Relaxed point defects in ScHf4N4 (I4/m)

Each is one defect in a periodic cell, named by the atoms that it adds and removes. Nearby atoms may have rearranged, and its site needn't be the most stable one. Unless it was free, the lattice is the bulk crystal's, which may come from another functional.

Co in place of one Sc atom (CoHf32N32Sc7, net moment 1.7 μB), relaxed in r2SCAN:
72
Lattice="-7.1838 7.1838 0 7.1838 0 8.9952 14.3677 14.3677 17.9904" pbc="T T T"
Co 0 0 0
N -1.424 4.29 2.247
Hf -4.978 7.968 2.231
Hf 1.36 2.8 4.502
N 0.713 5.011 4.491
N -2.173 6.471 4.491
Hf -2.8 8.544 4.493
Sc 3.592 3.592 6.737
N -1.424 11.473 6.748
N 4.33 1.405 6.756
Hf 0.784 4.978 6.764
N 2.854 5.779 6.756
Hf 2.206 7.968 6.764
Hf -0.784 9.39 6.764
N 6.444 2.196 8.995
Hf 5.808 4.407 8.995
Hf 2.778 5.844 8.995
N 5.001 6.477 8.995
Sc 7.184 7.184 8.995
N 2.196 7.924 8.995
Hf 4.407 8.56 8.995
Hf 1.339 9.962 8.995
N 0.707 12.185 8.995
N 8.589 2.854 11.235
Hf 7.972 4.95 11.234
Hf 4.95 6.395 11.234
N 4.29 8.608 11.242
Hf 6.395 9.418 11.234
N 5.779 11.514 11.235
N 2.894 12.943 11.242
Hf 2.234 15.156 11.234
Sc 3.592 10.776 11.253
Hf 9.984 5.824 13.488
Sc 7.184 7.184 13.459
N 9.357 7.897 13.486
N 6.471 9.357 13.486
Hf 8.544 9.984 13.488
Hf 5.824 11.567 13.497
N 7.897 12.195 13.5
N 5.011 13.655 13.5
Sc 7.184 14.368 13.527
Hf 4.384 15.728 13.497
N 11.473 8.608 15.743
Sc 10.776 10.776 15.732
N 10.078 12.943 15.743
Hf 12.133 6.395 15.752
N 8.589 10.038 15.751
Hf 7.972 12.133 15.752
Hf 9.418 15.156 15.752
Hf 6.395 16.602 15.752
N 5.779 18.697 15.751
N 13.661 9.366 17.99
Hf 13.028 11.59 17.99
Hf 9.961 12.992 17.99
N 12.171 13.627 17.99
N 9.366 15.074 17.99
Hf 11.59 15.707 17.99
Hf 8.56 17.144 17.99
N 7.924 19.355 17.99
N 15.792 10.078 20.238
Hf 15.152 12.162 20.222
Hf 12.162 13.584 20.222
N 11.514 15.772 20.23
Hf 13.584 16.574 20.222
Sc 10.776 17.96 20.249
N 10.038 20.147 20.23
Hf 17.168 13.008 22.492
N 16.541 15.081 22.495
N 13.655 16.541 22.495
Hf 13.008 18.751 22.484
N 15.792 17.262 24.739
Hf 19.345 13.584 24.754

Co in place of one Hf atom (CoHf31N32Sc8, net moment 2.2 μB), relaxed in r2SCAN:
72
Lattice="-7.1838 7.1838 0 7.1838 0 8.9952 14.3677 14.3677 17.9904" pbc="T T T"
N -1.412 4.297 2.238
Hf -4.969 7.993 2.22
Hf 1.357 2.793 4.526
N 0.714 5.004 4.486
N -2.178 6.467 4.495
Sc -0.009 7.18 4.492
Hf -2.809 8.541 4.502
Sc 3.592 3.589 6.746
N 4.315 1.417 6.754
Hf 0.787 4.954 6.752
N 2.868 5.776 6.756
Hf 2.215 7.993 6.775
Hf -0.78 9.409 6.793
N -1.412 11.481 6.758
N 6.415 2.175 8.995
Hf 5.852 4.355 8.995
Hf 2.814 5.782 8.995
N 5.011 6.47 8.995
Sc 0.013 7.234 8.995
N 2.185 7.875 8.995
Hf 4.355 8.559 8.995
Co 1.837 10.183 8.995
N 0.708 12.234 8.995
Hf 7.975 4.916 11.216
Hf 4.95 6.387 11.235
N 4.283 8.61 11.238
Hf 6.373 9.415 11.244
Sc 3.57 10.768 11.246
N 5.752 11.492 11.246
N 2.865 12.937 11.239
Hf 2.231 15.16 11.245
N 8.595 2.871 11.265
Hf 9.976 5.82 13.499
N 9.344 7.899 13.505
N 6.473 9.349 13.503
Hf 8.541 9.977 13.465
Hf 5.82 11.555 13.502
N 7.898 12.188 13.504
N 5.006 13.65 13.496
Sc 7.175 14.364 13.498
Hf 4.375 15.725 13.489
N 11.467 8.61 15.748
N 8.595 10.055 15.72
Sc 10.754 10.768 15.74
N 10.049 12.937 15.747
Hf 9.415 15.16 15.74
Hf 6.373 16.599 15.741
N 5.752 18.676 15.739
Hf 12.134 6.387 15.751
Hf 7.975 12.1 15.769
Sc 14.351 7.212 17.99
N 13.647 9.36 17.99
Hf 13.004 11.567 17.99
Hf 9.972 12.986 17.99
N 12.193 13.656 17.99
N 9.325 15.062 17.99
Hf 11.527 15.711 17.99
Hf 8.547 17.172 17.99
N 7.895 19.397 17.99
N 15.773 10.059 20.233
Hf 15.154 12.138 20.233
Hf 12.131 13.569 20.235
N 11.498 15.785 20.232
Hf 13.588 16.593 20.193
Sc 10.776 17.957 20.239
N 10.052 20.143 20.229
Hf 17.16 13.004 22.482
N 16.528 15.083 22.476
N 13.657 16.533 22.478
Hf 13.004 18.739 22.479
Hf 19.315 13.569 24.742
N 15.773 17.242 24.744

Co in place of one N atom (CoHf32N31Sc8), relaxed in r2SCAN:
72
Lattice="-7.1838 7.1838 0 7.1838 0 8.9952 14.3677 14.3677 17.9904" pbc="T T T"
Sc -7.173 7.173 0.001
Hf -4.945 7.963 2.249
N -1.453 4.292 2.294
Hf 1.366 2.788 4.509
N 0.724 5 4.545
N -2.167 6.471 4.498
Sc 0.004 7.184 4.502
Hf -2.802 8.544 4.491
N 4.311 1.421 6.739
Sc 3.586 3.586 6.721
N 2.882 5.763 6.745
Hf 2.239 7.963 6.749
Hf -0.784 9.415 6.746
N -1.453 11.476 6.704
Hf 0.794 4.943 6.765
N 6.46 2.13 8.996
Hf 5.699 4.332 8.996
Hf 2.79 5.809 8.997
N 4.962 6.475 8.996
N 2.17 7.874 8.996
Hf 4.359 8.558 8.996
Hf 1.363 9.933 8.996
Co 0.726 12.274 8.997
Hf 4.978 6.379 11.234
N 4.311 8.605 11.249
Hf 6.395 9.414 11.241
Sc 3.58 10.79 11.215
N 5.767 11.498 11.245
Hf 2.235 15.157 11.243
N 8.61 2.852 11.283
Hf 7.986 4.961 11.327
N 2.905 12.965 11.279
N 7.908 12.184 13.448
Hf 10.002 5.827 13.504
N 9.364 7.896 13.502
N 6.467 9.351 13.487
Hf 8.55 9.972 13.484
Hf 5.821 11.565 13.483
N 5.017 13.655 13.495
Hf 4.382 15.728 13.502
N 11.495 8.605 15.739
N 8.61 10.036 15.705
Hf 7.986 12.145 15.662
N 10.089 12.965 15.71
Hf 9.419 15.157 15.746
Hf 6.395 16.598 15.747
N 5.767 18.682 15.743
Hf 12.162 6.379 15.754
Sc 10.764 10.79 15.773
Sc 14.334 7.282 17.992
N 13.633 9.396 17.992
Hf 13.006 11.569 17.992
Hf 10.101 13.063 17.992
N 12.24 13.689 17.992
N 9.406 15.144 17.992
Hf 11.586 15.748 17.992
Hf 8.558 17.19 17.992
N 7.897 19.39 17.992
N 15.787 10.061 20.235
Hf 15.161 12.127 20.223
Hf 12.161 13.585 20.249
N 11.495 15.789 20.249
Hf 13.584 16.599 20.242
N 10.066 20.131 20.243
Sc 10.77 17.953 20.267
Hf 17.186 13.01 22.48
Sc 14.372 14.367 22.486
N 16.548 15.079 22.482
N 13.65 16.535 22.497
Hf 13.005 18.749 22.501
Hf 19.344 13.585 24.73
N 15.787 17.245 24.743
